Relaxed surfaces of NiFe4 (R-3m)

Miller indices refer to the conventional cell with roughly a = 4.0 Å, c = 12.4 Å. A slab's termination, or an adsorbate's site, needn't be the most stable one. Unless it was free, the lattice is the bulk crystal's, which may come from another functional.

A (01-15) slab (24 Fe and 6 Ni atoms, net moment 73 μB), relaxed in r2SCAN:
30
Lattice="4.0321 0 0 2.016 7.1402 0 0 0 24.2799" pbc="T T F"
Fe 4.032 1.465 7.122
Fe 2.016 2.844 7.07
Fe 4.032 4.351 7.105
Fe 4.032 7.123 7.085
Ni 2.016 5.733 7.226
Fe 4.032 0.049 9.112
Fe 2.016 1.454 9.072
Ni 4.032 2.9 9.101
Fe 2.016 4.31 9.118
Fe 4.032 5.757 9.13
Ni 2.016 0.055 11.13
Fe 4.032 1.486 11.144
Fe 2.016 2.903 11.135
Fe 4.032 4.324 11.134
Fe 2.016 5.752 11.12
Fe 4.032 0.07 13.146
Fe 2.016 1.49 13.145
Fe 4.032 2.908 13.136
Ni 2.016 4.338 13.149
Fe 4.032 5.782 13.16
Fe 2.016 5.777 15.15
Fe 2.016 0.083 15.162
Ni 4.032 1.493 15.179
Fe 2.016 2.939 15.207
Fe 4.032 4.344 15.168
Ni 4.032 5.8 17.054
Fe 4.032 0.042 17.175
Fe 2.016 1.549 17.21
Fe 4.032 2.928 17.158
Fe 2.016 4.411 17.195

A (11-20) slab (24 Fe and 6 Ni atoms, net moment 73.4 μB), relaxed in r2SCAN:
30
Lattice="4.7467 0 0 1.3217 6.0862 0 0 0 24.2202" pbc="T T F"
Fe 2.093 1.223 7.066
Fe 4.32 2.415 7.079
Fe 1.749 3.671 7.079
Fe 3.975 4.864 7.066
Ni 0 0 7.2
Fe 3.424 0.609 9.077
Fe 0.872 1.837 9.087
Ni 3.034 3.043 9.096
Fe 5.197 4.25 9.087
Fe 2.644 5.478 9.077
Ni 0 0 11.089
Fe 2.154 1.216 11.107
Fe 4.337 2.441 11.111
Fe 1.731 3.645 11.111
Fe 3.915 4.871 11.107
Fe 3.444 0.602 13.11
Fe 0.88 1.828 13.113
Ni 3.034 3.043 13.132
Fe 5.188 4.259 13.113
Fe 2.625 5.484 13.11
Ni 0 0 15.124
Fe 2.162 1.207 15.133
Fe 4.357 2.434 15.143
Fe 1.711 3.652 15.143
Fe 3.906 4.88 15.133
Ni 3.034 3.043 17.02
Fe 3.461 0.628 17.141
Fe 2.607 5.458 17.141
Fe 0.941 1.82 17.154
Fe 5.128 4.266 17.154

A (01-12) slab (16 Fe and 4 Ni atoms, net moment 49.3 μB), relaxed in r2SCAN:
20
Lattice="4.0321 0 0 0 4.7467 0 0 0 25.6954" pbc="T T F"
Fe 0 3.897 7.238
Fe 2.016 2.456 7.68
Ni 0 1.31 8.378
Fe 2.016 4.733 8.731
Fe 0 3.474 9.511
Fe 2.016 2.181 10.107
Fe 0 0.902 10.745
Ni 2.016 4.35 11.307
Fe 0 3.044 11.942
Fe 2.016 1.765 12.535
Fe 0 0.487 13.16
Fe 2.016 3.955 13.753
Ni 0 2.649 14.388
Fe 2.016 1.35 14.95
Fe 0 0.071 15.588
Fe 2.016 3.525 16.184
Fe 0 2.267 16.964
Ni 2.016 0.942 17.317
Fe 0 4.544 18.015
Fe 2.016 3.102 18.457

A (0001) slab (12 Fe and 3 Ni atoms, net moment 37 μB), relaxed in r2SCAN with the first 5 atoms held:
15
Lattice="4.0321 0 0 -2.016 3.4919 0 0 0 25.7293" pbc="T T F"
Fe 0 2.328 11.207
Ni 0 0 12.049
Fe 2.016 1.164 12.892
Fe 0 2.328 13.712
Fe 0 0 14.523
Fe 0 0 7.249
Ni 2.016 1.164 8.037
Fe 0 2.328 8.651
Fe 0 0 9.574
Fe 2.016 1.164 10.414
Fe 2.016 1.164 15.349
Ni 0 2.328 16.168
Fe 0 0 17.143
Fe 2.016 1.164 17.776
Fe 0 2.328 18.542

A (01-18) slab (32 Fe and 8 Ni atoms, net moment 97.8 μB), relaxed in r2SCAN with the first 16 atoms held:
40
Lattice="4.0321 0 0 0 10.1892 0 0 0 25.2038" pbc="T T F"
Fe 0 9.635 10.5
Fe 2.016 0.843 10.778
Fe 0 2.236 11.046
Fe 2.016 3.633 11.323
Ni 0 5.038 11.62
Fe 2.016 6.444 11.918
Fe 0 7.841 12.195
Fe 2.016 9.234 12.463
Fe 0 0.441 12.741
Ni 2.016 1.847 13.038
Fe 0 3.253 13.335
Fe 2.016 4.65 13.613
Fe 0 6.042 13.881
Fe 2.016 7.439 14.158
Ni 0 8.845 14.456
Fe 2.016 0.062 14.753
Fe 0 3.104 7.238
Ni 2.016 4.486 7.555
Fe 0 5.833 7.664
Fe 2.016 7.266 7.983
Fe 0 8.623 8.224
Fe 2.016 10.075 8.509
Ni 0 1.221 8.846
Fe 2.016 2.583 8.991
Fe 0 4.028 9.373
Fe 2.016 5.458 9.666
Fe 0 6.835 9.896
Ni 2.016 8.255 10.2
Fe 0 1.437 15.013
Fe 2.016 2.844 15.287
Fe 0 4.269 15.571
Ni 2.016 5.658 15.842
Fe 0 7.116 16.278
Fe 2.016 8.536 16.418
Fe 0 9.866 16.736
Fe 2.016 1.087 17.023
Ni 0 2.469 17.15
Fe 2.016 3.79 17.538
Fe 0 5.158 17.825
Fe 2.016 6.591 17.957

A (10-10) slab (36 Fe and 9 Ni atoms, net moment 110.4 μB), relaxed in r2SCAN:
45
Lattice="4.0321 0 0 0 12.41 0 0 0 23.4517" pbc="T T F"
Fe 0 7.6 7.124
Fe 0 10.111 7.088
Fe 0 2.534 7.18
Fe 0 5.105 7.163
Ni 0 0.11 7.315
Fe 2.016 9.083 8.149
Ni 2.016 4.125 8.227
Fe 2.016 6.59 8.165
Fe 2.016 11.537 8.15
Fe 2.016 1.644 8.255
Fe 0 3.305 9.395
Fe 0 5.804 9.385
Ni 0 8.28 9.41
Fe 0 10.746 9.401
Fe 0 0.859 9.46
Fe 2.016 4.976 10.549
Fe 2.016 7.428 10.541
Fe 2.016 2.481 10.582
Fe 2.016 9.931 10.552
Ni 2.016 12.401 10.576
Fe 0 1.662 11.746
Ni 0 4.137 11.726
Fe 0 6.611 11.705
Fe 0 9.122 11.725
Fe 0 11.562 11.727
Fe 2.016 0.846 12.911
Fe 2.016 3.297 12.903
Fe 2.016 5.792 12.869
Ni 2.016 8.283 12.876
Fe 2.016 10.752 12.9
Fe 0 7.415 13.991
Ni 0 12.403 14.042
Fe 0 2.47 14.067
Fe 0 4.968 14.056
Fe 0 9.938 14.051
Ni 2.016 4.148 15.225
Fe 2.016 6.629 15.197
Fe 2.016 1.683 15.286
Fe 2.016 9.146 15.301
Fe 2.016 11.6 15.303
Ni 0 8.164 16.137
Fe 0 0.673 16.327
Fe 0 3.168 16.289
Fe 0 5.739 16.272
Fe 0 10.573 16.363

A (12-35) slab (36 Fe and 9 Ni atoms, net moment 110.9 μB), relaxed in r2SCAN:
45
Lattice="4.7467 0 0 1.7125 10.5295 0 0 0 23.4767" pbc="T T F"
Fe 4.204 3.035 7.138
Fe 2.064 7.283 7.144
Fe 0.838 5.13 7.163
Fe 3.438 9.369 7.159
Ni 2.951 0.934 7.305
Fe 1.728 2.834 8.134
Fe 0.434 0.719 8.186
Ni 3.051 4.915 8.237
Fe 4.337 7.021 8.187
Fe 5.637 9.137 8.231
Fe 3.91 2.448 9.411
Fe 5.198 4.552 9.401
Fe 1.727 6.665 9.397
Ni 3.023 8.765 9.431
Fe 2.606 0.327 9.463
Ni 1.322 2.117 10.565
Fe 2.628 4.212 10.569
Fe 3.914 6.317 10.572
Fe 5.189 8.416 10.577
Fe 1.731 10.524 10.571
Fe 3.481 1.757 11.723
Fe 4.762 3.871 11.721
Ni 1.322 5.961 11.738
Fe 2.628 8.052 11.755
Fe 3.909 10.165 11.754
Fe 0.912 1.398 12.906
Fe 2.201 3.507 12.9
Fe 3.476 5.605 12.905
Fe 4.762 7.71 12.908
Ni 6.068 9.805 12.912
Fe 3.071 1.066 14.014
Ni 4.367 3.157 14.046
Fe 0.916 5.257 14.079
Fe 2.192 7.37 14.076
Fe 3.48 9.474 14.066
Fe 1.753 2.785 15.245
Ni 4.339 7.007 15.24
Fe 0.496 0.674 15.291
Fe 3.053 4.901 15.289
Fe 5.662 9.088 15.343
Ni 2.727 0.459 16.172
Fe 3.952 2.554 16.318
Fe 5.326 4.64 16.333
Fe 1.805 6.792 16.313
Fe 3.186 8.887 16.339

A (1 0 -1 10) slab (36 Fe and 9 Ni atoms, net moment 110.2 μB), relaxed in r2SCAN:
45
Lattice="4.0321 0 0 0 12.3528 0 0 0 23.5234" pbc="T T F"
Fe 0 4.031 7.141
Fe 0 6.472 7.145
Fe 0 1.52 7.209
Fe 0 9.014 7.159
Ni 0 11.434 7.297
Fe 2.016 0.034 8.2
Ni 2.016 2.517 8.21
Fe 2.016 4.986 8.185
Fe 2.016 7.46 8.202
Fe 2.016 9.918 8.25
Fe 0 0.832 9.435
Fe 0 3.314 9.398
Ni 0 5.784 9.436
Fe 0 8.254 9.412
Fe 0 10.701 9.464
Fe 2.016 1.67 10.559
Fe 2.016 4.136 10.583
Fe 2.016 6.593 10.603
Ni 2.016 9.065 10.613
Fe 2.016 11.544 10.582
Fe 0 2.476 11.709
Ni 0 0 11.762
Fe 0 4.943 11.756
Fe 0 7.41 11.768
Fe 0 9.877 11.814
Fe 2.016 0.809 12.942
Ni 2.016 3.288 12.911
Fe 2.016 5.76 12.921
Fe 2.016 8.217 12.941
Fe 2.016 10.683 12.964
Fe 0 1.652 14.059
Fe 0 4.099 14.112
Ni 0 6.569 14.088
Fe 0 9.039 14.125
Fe 0 11.52 14.088
Fe 2.016 2.434 15.273
Fe 2.016 4.893 15.322
Fe 2.016 7.367 15.338
Ni 2.016 9.836 15.313
Fe 2.016 12.319 15.324
Ni 0 0.919 16.227
Fe 0 10.833 16.314
Fe 0 3.339 16.364
Fe 0 5.881 16.379
Fe 0 8.321 16.382
